Relaxed structures from a DFT study of these cases:
- an O vacancy with added H near the interface of amorphous HfO2 on amorphous In3GaZn2O8
- an O vacancy near the interface of amorphous HfO2 on amorphous In3GaZn2O8

They can include metastable forms and reference structures, such as a clean host or a free molecule. Learned potentials proposed many of the starting structures, and made any amorphous part.

A periodic cell (Ga10HHf40In30O159Zn20, charge +3), relaxed in r2SCAN:
260
Lattice="11 0 0 0 11 0 0 0 26.6804" pbc="T T T"
O 7.941 2.036 0.104
In 1.84 9.181 0.177
O 4.536 5.492 0.278
O 3.988 0.165 0.578
O 3.622 8.205 0.593
Ga 0.969 4.117 0.692
H 7.334 2.284 0.85
Zn 4.862 1.845 1.042
O 10.603 5.459 0.965
In 9.813 1.918 1.072
O 0.461 7.811 1.117
O 6.808 9.866 1.231
O 7.105 5.295 1.608
O 8.882 7.514 1.839
Zn 6.983 7.753 1.821
In 9.976 9.38 1.782
O 0.94 10.278 1.776
O 0.67 2.688 1.922
O 2.069 5.081 1.909
In 3.807 6.48 1.97
In 4.713 9.656 1.973
O 6.469 2.226 2.282
O 9.232 0.268 2.374
In 1.888 1.019 2.407
In 8.976 5.311 2.408
Ga 0.847 6.448 2.396
Zn 7.268 0.291 2.488
Zn 5.95 4.066 2.46
O 3.619 2.238 2.559
O 9.205 3.201 2.821
O 5.315 7.735 2.808
O 2.263 7.351 3.175
O 3.143 10.455 3.244
Zn 3.078 3.922 3.358
O 4.686 5.07 3.443
O 5.775 10.752 3.621
O 10.644 5.917 3.687
Zn 7.758 2.474 3.933
In 1.689 9.141 3.91
O 10.483 9.132 3.911
Zn 4.338 0.959 3.984
In 0.015 3.525 4.066
O 0.692 1.339 4.263
O 8.007 5.685 4.292
In 9.982 0.125 4.556
In 9.292 7.429 4.637
In 5.768 6.62 4.678
O 7.315 8.181 4.664
O 1.894 3.999 4.829
O 8.038 0.705 4.856
In 6.634 9.931 5.396
O 3.5 1.426 5.577
O 7.042 3.114 5.611
O 9.792 3.676 5.696
O 3.881 6.928 5.761
Ga 8.092 4.676 5.878
O 1.893 9.118 5.949
In 1.547 1.282 6.297
In 2.627 5.297 6.305
O 6.326 5.517 6.338
O 4.765 9.73 6.42
O 10.726 0.08 6.526
O 9.849 8.016 6.529
Ga 3.449 8.434 6.723
In 7.64 1.474 6.933
Zn 5.492 3.592 6.878
Ga 4.256 0.439 6.982
Zn 0.3 9.184 7.039
O 7.54 10.399 7.192
O 5.595 1.589 7.416
O 3.826 4.222 7.535
O 8.792 5.365 7.469
O 0.986 5.61 7.472
In 10.557 4.042 7.721
O 2.694 0.335 7.901
Ga 9.107 7.123 7.928
O 0.847 2.342 7.958
O 9.078 2.344 8.079
Zn 6.44 6.04 8.168
O 3.001 8.086 8.5
In 10.3 0.601 8.59
O 7.504 7.632 8.703
O 6.356 4.05 8.767
O 0.507 9.778 8.893
Zn 1.386 6.716 9.035
In 7.031 9.741 9.104
O 10.368 7.063 9.268
Zn 2.074 2.059 9.436
Zn 5.437 1.361 9.468
In 2.606 9.933 9.538
In 4.349 4.449 9.594
O 4.945 10.429 9.564
O 7.299 1.177 9.706
O 9.065 10.06 9.733
In 8.022 3.362 9.766
O 10.033 4.275 9.813
O 5.342 6.382 9.771
O 3.976 2.449 9.904
O 2.666 5.66 10.205
Ga 10.49 8.815 10.287
O 10.437 1.258 10.528
In 3.766 7.361 10.691
O 1.272 7.954 10.743
O 2.278 0.537 10.782
Ga 9.772 5.948 10.782
O 7.977 5.29 11.147
In 6.98 7.093 11.059
O 6.583 9.111 11.137
O 1.633 3.032 11.199
In 8.553 0.595 11.274
O 9.137 7.697 11.33
In 10.596 3.088 11.643
O 3.488 9.183 11.556
Ga 5.105 10.161 11.555
O 8.48 2.721 11.774
Zn 0.733 0.411 11.888
In 3.54 1.966 11.972
O 4.034 4.1 12.08
In 2.028 4.867 12.088
O 10.793 9.713 12.081
O 5.409 0.919 12.213
O 10.853 5.296 12.172
O 5.213 6.824 12.454
In 1.322 8.35 12.798
Zn 8.061 4.27 12.886
O 8.033 10.695 13.029
In 9.094 8.81 13.118
O 10.755 1.533 13.168
Ga 4.974 5.157 13.213
O 2.244 6.503 13.434
O 2.569 1.032 13.597
O 5.156 9.875 13.643
O 6.394 4.151 13.749
O 1.16 3.911 13.937
O 7.63 7.621 13.929
O 10.648 7.589 13.944
Zn 5.782 8.049 13.92
Hf 6.329 0.426 14.191
Zn 3.351 10.388 14.326
O 9.217 4.674 14.382
Hf 0.038 5.666 14.372
Zn 9.715 0.729 14.665
Hf 1.129 2.057 14.7
O 2.216 8.784 14.705
O 5.168 1.949 15.044
O 4.314 5.299 14.972
O 0.43 10.953 15.33
O 8.03 0.402 15.39
Hf 3.095 6.936 15.36
Zn 8.251 6.697 15.462
O 4.845 7.984 15.627
O 10.345 2.406 15.714
Hf 5.811 3.889 15.708
O 1.481 5.833 15.93
O 5.794 10.78 16.153
O 2.373 2.443 16.271
O 9.989 5.984 16.273
O 3.058 10.768 16.276
O 7.489 2.781 16.373
Hf 9.215 3.929 16.36
O 6.964 5.423 16.35
Hf 1.323 9.732 16.551
Hf 4.298 1.244 16.808
O 7.603 7.953 16.939
Hf 5.778 8.938 17.132
Hf 7.751 0.901 17.312
O 4.713 3.376 17.314
O 2.498 7.813 17.301
O 10.801 8.31 17.32
O 9.477 10.634 17.561
O 10.988 4.024 17.656
Hf 0.607 6.456 17.661
Hf 1.843 3.278 17.977
O 8.526 4.564 18.2
Hf 8.994 8.761 18.228
O 5.893 1.246 18.292
Hf 6.992 5.993 18.323
O 5.274 7.366 18.352
O 1.247 10.694 18.403
O 4.469 9.88 18.505
O 7.22 10.017 18.479
O 9.109 1.898 18.565
O 3.269 1.891 18.662
O 2.125 5.136 18.708
Hf 10.465 0.4 19.151
Hf 3.549 8.13 19.241
O 0.717 2.099 19.32
Hf 5.192 2.989 19.37
O 5.873 4.845 19.391
O 8.28 7.179 19.397
Hf 9.884 3.665 19.459
O 10.619 5.896 19.466
O 1.429 7.705 19.695
O 9.998 9.394 19.942
Hf 2.465 0.607 20.033
Hf 5.924 10.695 20.003
O 6.734 2.374 20.49
Hf 1.51 5.783 20.604
O 3.603 6.597 20.585
O 4.472 0.966 20.671
O 8.549 4.604 20.692
O 2.688 9.656 20.699
O 5.137 9.033 20.873
O 0.525 0.153 20.973
O 4.149 3.607 21.026
O 0.433 4.056 20.986
Hf 9.303 6.388 21.033
Hf 0.684 9.034 21.189
O 9.457 2.27 21.251
O 7.378 10.648 21.376
O 2.286 1.818 21.668
Hf 7.661 3.224 21.937
O 0.128 6.998 21.884
Hf 0.328 2.186 21.971
Hf 4.459 5.391 22.002
O 8.017 7.622 22.016
O 6.477 5.011 22.305
Hf 4.12 2.076 22.531
O 2.323 5.599 22.478
Hf 3.972 9.036 22.499
Hf 8.197 9.525 22.69
O 2 8.55 22.828
O 10.193 9.435 22.859
O 9.017 5.432 23.011
O 4.22 10.953 23.075
O 6.133 2.117 23.156
O 4.874 7.204 23.15
O 4.102 3.996 23.501
O 0.269 0.84 23.625
Hf 7.277 6.398 23.57
O 0.383 3.328 23.701
Hf 1.451 6.83 23.766
O 8.411 2.945 24.025
O 7.176 8.452 24.181
O 3.116 1.825 24.451
Hf 9.823 4.326 24.536
O 8.439 10.806 24.465
O 3.974 9.045 24.732
Hf 10.577 10.282 24.736
Hf 7.006 1.728 24.903
O 5.834 5.597 24.864
O 0.084 5.909 24.948
O 2.91 6.212 25.033
Hf 3.879 0.034 25.136
Hf 1.07 1.933 25.152
O 0.506 8.397 25.227
O 6.001 0.012 25.375
Hf 4.584 7.256 25.426
Hf 4.016 4.14 25.461
O 8.54 5.97 25.501
O 1.847 10.773 25.467
Hf 7.283 9.515 25.915
O 5.411 2.704 25.985
O 10.675 0.725 26.217
O 10.631 3.287 26.174
O 2.259 3.438 26.221
Hf 10.153 7.085 26.325
O 9.293 9.088 26.32
Zn 6.808 5.657 26.511
O 6.318 7.768 26.529

A periodic cell (Ga10HHf40In30O159Zn20, charge +3), relaxed in r2SCAN:
260
Lattice="11 0 0 0 11 0 0 0 26.6804" pbc="T T T"
O 7.934 2.097 0.075
In 1.781 9.209 0.151
O 4.52 5.473 0.26
O 3.579 8.225 0.537
O 4.012 0.206 0.611
Ga 0.924 4.128 0.675
H 7.331 2.333 0.828
O 10.54 5.485 0.909
In 9.799 1.899 1.045
Zn 4.864 1.885 1.062
O 0.385 7.823 1.082
O 6.774 9.875 1.212
O 7.1 5.372 1.594
O 0.898 10.319 1.726
In 9.952 9.395 1.78
O 0.641 2.688 1.887
O 2.026 5.105 1.877
In 3.776 6.504 1.925
Zn 6.941 7.772 1.852
In 4.678 9.673 1.967
O 8.811 7.631 2.236
O 6.465 2.279 2.259
O 9.193 0.284 2.352
In 1.865 1.032 2.397
Zn 5.944 4.125 2.439
In 8.959 5.313 2.413
Ga 0.81 6.47 2.371
Zn 7.233 0.303 2.464
O 3.591 2.263 2.562
O 9.19 3.206 2.806
O 5.251 7.764 2.81
O 2.226 7.389 3.121
O 3.103 10.469 3.243
Zn 3.05 3.953 3.342
O 4.655 5.1 3.414
O 5.746 10.783 3.613
O 10.637 5.882 3.659
Zn 7.739 2.487 3.92
In 1.679 9.148 3.945
O 10.509 9.197 3.923
Zn 4.302 0.98 3.98
In 10.993 3.562 4.061
O 0.673 1.378 4.254
O 7.966 5.679 4.285
In 9.967 0.166 4.541
In 9.197 7.495 4.53
In 5.704 6.624 4.693
O 8.016 0.713 4.844
O 1.88 4.014 4.824
O 7.203 8.16 4.789
In 6.587 9.965 5.402
O 3.471 1.434 5.58
O 7.023 3.117 5.603
O 9.769 3.686 5.695
O 3.827 6.934 5.767
Ga 8.064 4.69 5.869
O 1.877 9.135 5.981
In 1.519 1.306 6.293
In 2.598 5.291 6.319
O 6.276 5.498 6.34
O 4.729 9.749 6.436
O 10.705 0.101 6.516
O 9.817 8 6.458
Ga 3.428 8.441 6.742
In 7.624 1.492 6.923
Zn 5.468 3.6 6.874
Ga 4.223 0.458 6.989
Zn 0.239 9.186 7.008
O 7.52 10.421 7.191
O 5.575 1.598 7.412
O 3.794 4.207 7.545
O 8.747 5.364 7.477
O 0.962 5.618 7.484
In 10.53 4.052 7.712
O 2.668 0.371 7.923
Ga 9.089 7.133 7.88
O 0.826 2.358 7.961
O 9.061 2.352 8.079
Zn 6.446 6.037 8.164
O 3.003 8.092 8.521
In 10.286 0.612 8.579
O 7.495 7.643 8.688
O 6.339 4.049 8.77
O 0.483 9.781 8.87
Zn 1.369 6.727 9.04
In 7.012 9.742 9.092
O 10.34 7.079 9.241
Zn 2.076 2.059 9.425
Zn 5.423 1.362 9.458
In 2.578 9.938 9.535
In 4.342 4.451 9.592
O 4.923 10.433 9.572
O 7.282 1.195 9.705
O 9.047 10.07 9.728
In 8.01 3.37 9.763
O 10.026 4.282 9.809
O 5.346 6.381 9.775
O 3.97 2.451 9.914
O 2.666 5.676 10.202
Ga 10.471 8.82 10.27
O 10.428 1.261 10.521
In 3.776 7.372 10.678
O 1.247 7.968 10.727
O 2.276 0.536 10.797
Ga 9.768 5.957 10.764
O 7.976 5.296 11.142
In 6.98 7.102 11.053
O 6.567 9.114 11.127
O 1.636 3.035 11.199
In 8.536 0.601 11.258
O 9.132 7.702 11.325
In 10.598 3.094 11.625
O 3.471 9.178 11.572
Ga 5.091 10.161 11.556
O 8.487 2.725 11.771
Zn 0.716 0.415 11.869
In 3.544 1.966 11.977
O 4.04 4.105 12.078
In 2.037 4.875 12.076
O 10.787 9.721 12.078
O 5.411 0.912 12.224
O 10.861 5.308 12.156
O 5.232 6.838 12.467
In 1.342 8.373 12.784
Zn 8.069 4.278 12.874
O 8.022 10.696 13.008
In 9.101 8.818 13.111
O 10.785 1.543 13.167
Ga 4.986 5.165 13.201
O 2.275 6.526 13.408
O 2.614 1.05 13.638
O 6.402 4.152 13.739
O 5.161 9.872 13.658
O 1.185 3.929 13.933
O 7.641 7.642 13.943
O 10.664 7.6 13.93
Zn 5.788 8.049 13.959
Hf 6.349 0.406 14.185
Hf 0.049 5.678 14.344
O 9.235 4.677 14.361
Zn 3.367 10.392 14.37
Zn 9.751 0.733 14.654
Hf 1.155 2.077 14.695
O 2.221 8.801 14.714
O 5.192 1.945 15.041
O 4.34 5.309 14.969
Hf 3.122 6.95 15.336
O 0.482 10.986 15.346
O 8.079 0.341 15.377
Zn 8.264 6.71 15.46
O 10.358 2.406 15.705
Hf 5.832 3.888 15.692
O 4.857 8.012 15.674
O 1.498 5.85 15.893
O 5.829 10.776 16.175
O 2.389 2.423 16.294
O 7.516 2.759 16.333
Hf 9.227 3.925 16.334
O 7.01 5.401 16.336
O 9.999 5.978 16.257
O 3.115 10.723 16.359
Hf 1.321 9.745 16.574
Hf 4.332 1.252 16.797
O 7.626 7.945 16.958
Hf 5.826 8.954 17.207
Hf 7.811 0.886 17.28
O 4.736 3.378 17.318
O 2.508 7.792 17.285
O 10.835 8.278 17.287
O 0.026 4.029 17.635
Hf 0.6 6.402 17.625
O 9.566 10.622 17.572
Hf 1.857 3.237 18.006
O 8.562 4.54 18.182
Hf 9.05 8.747 18.223
O 5.944 1.262 18.269
Hf 7.026 5.972 18.311
O 5.296 7.289 18.322
O 7.29 10.045 18.479
O 1.3 10.646 18.456
O 9.124 1.874 18.57
O 3.308 1.855 18.674
O 2.16 5.122 18.685
O 4.614 9.764 18.725
Hf 3.511 8.045 19.116
Hf 10.464 0.363 19.226
O 0.699 2.07 19.314
Hf 5.206 2.973 19.358
Hf 9.916 3.644 19.444
O 5.964 4.787 19.412
O 8.309 7.158 19.379
O 10.647 5.876 19.462
O 1.458 7.691 19.704
O 10.111 9.296 19.9
Hf 2.583 0.509 20.039
Hf 6.259 10.975 20.112
O 6.764 2.213 20.482
O 3.691 6.615 20.535
Hf 1.544 5.76 20.581
O 4.542 0.968 20.696
O 8.572 4.581 20.675
O 2.922 9.556 20.721
O 0.632 0.083 20.989
O 4.178 3.616 21.002
O 0.494 4.038 20.958
Hf 9.33 6.377 21.028
O 8.021 10.856 21.059
O 9.514 2.288 21.232
Hf 0.734 8.99 21.205
O 2.329 1.811 21.605
O 5.878 9.553 21.608
Hf 0.381 2.16 21.942
Hf 7.689 3.196 21.915
O 0.167 6.98 21.881
Hf 4.504 5.407 21.98
O 8.007 7.591 21.977
O 6.511 4.97 22.299
O 2.374 5.61 22.436
Hf 4.112 2.109 22.536
Hf 4.107 9.121 22.543
Hf 7.992 9.55 22.516
O 2.044 8.577 22.842
O 10.051 9.392 22.788
O 9.058 5.429 22.98
O 4.085 0.046 23.116
O 6.145 2.081 23.113
O 4.877 7.204 23.109
O 4.128 4.02 23.48
O 0.284 0.794 23.593
Hf 7.308 6.391 23.558
O 0.399 3.286 23.671
Hf 1.497 6.851 23.714
O 8.411 2.944 23.968
O 7.125 8.398 24.185
O 8.36 10.781 24.378
O 3.121 1.911 24.485
Hf 9.853 4.302 24.489
Hf 10.419 10.273 24.608
O 4.07 9.096 24.703
O 5.848 5.618 24.843
Hf 6.987 1.748 24.896
O 0.12 5.898 24.88
O 2.93 6.225 25.005
Hf 3.885 0.104 25.17
Hf 1.052 1.884 25.159
O 0.471 8.438 25.167
O 6.004 0.042 25.376
Hf 3.967 4.131 25.442
Hf 4.604 7.266 25.397
O 8.554 5.97 25.456
O 1.903 10.857 25.541
Hf 7.239 9.484 25.888
O 5.397 2.713 25.96
O 10.59 0.687 26.142
O 10.61 3.27 26.143
O 2.208 3.456 26.207
Hf 10.184 7.076 26.213
O 9.214 9.011 26.329
Zn 6.809 5.657 26.485
O 6.298 7.751 26.57

A periodic cell (Ga10HHf40In30O159Zn20, net moment 1 μB), relaxed in r2SCAN:
260
Lattice="11 0 0 0 11 0 0 0 26.6804" pbc="T T T"
H 8.085 1.344 0.074
O 4.362 5.664 0.291
In 1.801 9.185 0.251
O 4.138 0.171 0.573
Ga 0.837 4.08 0.737
O 3.581 8.246 0.661
O 10.51 5.439 0.928
In 9.62 1.879 0.988
Zn 4.868 1.885 1.104
O 0.403 7.809 1.144
O 6.844 9.99 1.183
O 7.018 5.268 1.405
Zn 6.861 7.339 1.447
O 8.8 7.447 1.652
In 9.859 9.346 1.787
O 0.869 10.253 1.842
O 0.519 2.645 1.938
O 1.952 5.053 1.959
In 4.814 9.624 1.96
In 3.712 6.503 2.052
In 8.875 5.298 2.344
O 9.214 0.258 2.431
In 1.798 1.018 2.432
Zn 5.919 4.079 2.43
Ga 0.759 6.451 2.405
Zn 7.236 0.374 2.454
O 6.344 2.211 2.488
O 3.511 2.225 2.563
O 5.385 7.663 2.738
O 9.085 3.204 2.775
O 3.151 10.429 3.177
O 2.175 7.316 3.253
Zn 3.013 3.903 3.376
O 4.632 5.051 3.445
O 5.79 10.702 3.639
O 10.536 5.894 3.668
Zn 4.343 0.948 3.907
O 10.408 9.076 3.912
In 1.648 9.173 3.874
Zn 7.694 2.462 3.965
In 10.936 3.509 4.015
O 7.899 5.649 4.234
O 0.646 1.343 4.287
In 9.952 0.091 4.557
In 5.763 6.606 4.655
In 9.251 7.397 4.673
O 8.024 0.711 4.925
O 1.824 3.95 4.867
O 7.288 8.115 4.868
In 6.641 9.935 5.414
O 3.499 1.41 5.526
O 7.017 3.11 5.667
O 9.752 3.704 5.685
O 3.87 6.909 5.761
Ga 8.051 4.681 5.863
O 1.894 9.124 5.933
In 1.536 1.346 6.267
In 2.602 5.283 6.284
O 6.294 5.506 6.348
O 10.728 0.088 6.542
O 4.762 9.722 6.454
O 9.865 8.009 6.556
Ga 3.439 8.424 6.702
Ga 4.238 0.445 6.929
Zn 5.467 3.59 6.873
In 7.632 1.471 6.954
Zn 0.31 9.199 7.027
O 7.532 10.396 7.239
O 5.574 1.577 7.436
O 3.797 4.206 7.539
O 8.765 5.381 7.462
O 0.976 5.606 7.483
In 10.53 4.048 7.705
O 2.694 0.386 7.895
Ga 9.102 7.13 7.941
O 0.835 2.362 7.964
O 9.067 2.347 8.107
Zn 6.441 6.043 8.16
O 3.004 8.089 8.503
In 10.307 0.599 8.586
O 6.35 4.051 8.789
O 7.505 7.622 8.75
O 0.522 9.769 8.908
Zn 1.379 6.711 9.032
In 7.03 9.741 9.131
O 10.358 7.056 9.288
Zn 2.09 2.065 9.415
Zn 5.423 1.338 9.451
In 2.631 9.959 9.503
In 4.349 4.449 9.584
O 4.923 10.415 9.613
O 7.285 1.169 9.742
In 8.015 3.355 9.785
O 10.026 4.276 9.821
O 5.336 6.388 9.771
O 9.075 10.05 9.761
O 3.985 2.45 9.917
O 2.673 5.653 10.203
Ga 10.507 8.805 10.297
O 10.443 1.251 10.53
In 3.753 7.375 10.664
O 2.291 0.539 10.772
Ga 9.774 5.94 10.799
O 1.268 7.912 10.756
In 6.983 7.09 11.044
O 1.645 3.031 11.2
O 7.979 5.283 11.176
O 6.584 9.11 11.159
In 8.564 0.585 11.287
O 9.137 7.687 11.356
In 10.608 3.079 11.641
O 3.469 9.171 11.59
Ga 5.098 10.148 11.591
O 8.493 2.713 11.794
Zn 0.751 0.398 11.873
In 3.556 1.963 11.97
O 4.048 4.099 12.091
In 2.043 4.869 12.088
O 10.818 9.7 12.089
O 5.418 0.911 12.244
O 10.864 5.28 12.181
O 5.247 6.834 12.466
In 1.366 8.351 12.803
Zn 8.081 4.263 12.917
O 8.052 10.685 13.046
In 9.126 8.802 13.136
O 10.787 1.509 13.165
Ga 4.982 5.17 13.219
O 2.273 6.5 13.436
O 2.594 0.999 13.58
O 5.175 9.861 13.655
O 6.402 4.17 13.763
O 1.209 3.908 13.937
O 10.685 7.577 13.939
O 7.669 7.665 14.016
Zn 5.811 8.038 13.953
Hf 6.354 0.416 14.206
O 9.261 4.641 14.393
Hf 0.071 5.658 14.381
Zn 3.369 10.376 14.353
Zn 9.774 0.712 14.699
Hf 1.169 2.049 14.684
O 2.248 8.78 14.713
O 4.328 5.32 14.975
O 5.213 1.95 15.06
O 8.071 0.422 15.402
Hf 3.121 6.968 15.379
O 0.468 10.935 15.379
Zn 8.306 6.729 15.529
O 10.419 2.414 15.677
Hf 5.829 3.918 15.727
O 4.887 7.983 15.67
O 1.527 5.841 15.934
O 5.825 10.758 16.147
O 2.465 2.4 16.209
O 7.499 2.822 16.339
O 10.03 5.992 16.251
O 3.102 10.745 16.303
Hf 9.268 3.897 16.382
O 6.964 5.465 16.355
Hf 1.358 9.739 16.651
Hf 4.338 1.232 16.808
O 7.655 7.961 17.027
Hf 5.818 8.942 17.185
Hf 7.798 0.939 17.311
O 4.67 3.426 17.314
O 2.511 7.834 17.319
O 10.808 8.309 17.386
O 0.131 4.111 17.584
Hf 0.64 6.438 17.676
O 9.49 10.681 17.661
Hf 2.011 3.329 17.895
O 9.236 2.072 18.246
O 8.633 4.653 18.18
O 5.935 1.278 18.266
Hf 7.077 6.018 18.324
Hf 9.042 8.808 18.338
O 5.312 7.379 18.405
O 4.508 9.896 18.532
O 7.237 10.043 18.518
O 1.296 10.669 18.469
O 3.359 1.893 18.652
O 2.195 5.173 18.733
O 0.885 2.139 19.114
Hf 10.488 0.555 19.219
O 6.003 4.796 19.343
Hf 3.599 8.147 19.327
Hf 5.233 2.986 19.387
Hf 10.051 3.673 19.39
O 10.681 5.88 19.491
O 8.345 7.174 19.468
O 1.484 7.716 19.747
O 10.006 9.46 20.034
Hf 5.945 10.717 20.042
Hf 2.508 0.648 20.052
O 6.818 2.35 20.447
Hf 1.54 5.774 20.629
O 3.642 6.59 20.639
O 4.51 1.018 20.698
O 9.796 1.935 20.684
O 8.706 4.489 20.685
O 2.746 9.689 20.733
O 5.155 9.051 20.908
O 0.647 0.172 20.983
O 0.464 4.01 21.012
O 4.282 3.646 21.089
Hf 9.325 6.329 21.107
Hf 0.739 9.068 21.211
O 7.391 10.67 21.403
O 2.29 1.9 21.697
Hf 7.518 3.414 21.899
O 0.125 6.971 21.893
Hf 0.289 2.148 22.034
O 8.1 7.619 22.056
Hf 4.419 5.442 22.15
O 6.44 5.12 22.32
O 2.291 5.591 22.507
Hf 4.121 2.115 22.602
Hf 3.995 9.073 22.575
Hf 8.316 9.528 22.635
O 2.034 8.523 22.84
O 10.316 9.416 22.863
O 8.876 5.359 23.031
O 4.248 0.014 23.094
O 6.204 2.255 23.198
O 8.893 2.574 23.224
O 4.91 7.257 23.198
O 0.387 0.788 23.636
O 4.066 3.998 23.573
Hf 7.242 6.536 23.713
O 0.426 3.299 23.768
Hf 1.361 6.815 23.804
O 7.222 8.63 24.115
O 8.599 10.874 24.365
Hf 9.704 4.204 24.503
Hf 7.496 1.694 24.592
O 3.176 1.853 24.552
O 4.036 9.101 24.757
Hf 10.695 10.245 24.761
O 5.783 5.664 24.932
O 10.961 5.835 24.905
O 2.842 6.244 25.008
Hf 3.98 0.07 25.198
Hf 1.088 1.933 25.192
O 0.525 8.337 25.239
O 6.135 0.253 25.288
O 7.988 3.479 25.397
O 8.436 6.28 25.416
Hf 3.853 4.23 25.547
Hf 4.561 7.274 25.532
O 1.912 10.742 25.512
Hf 7.306 9.678 25.909
O 10.733 0.696 26.218
O 10.583 3.218 26.181
O 2.167 3.442 26.296
Zn 6.729 4.626 26.302
Hf 10.057 7.072 26.303
O 9.322 9.169 26.281
O 5.283 3.102 26.364
O 6.237 8.017 26.407
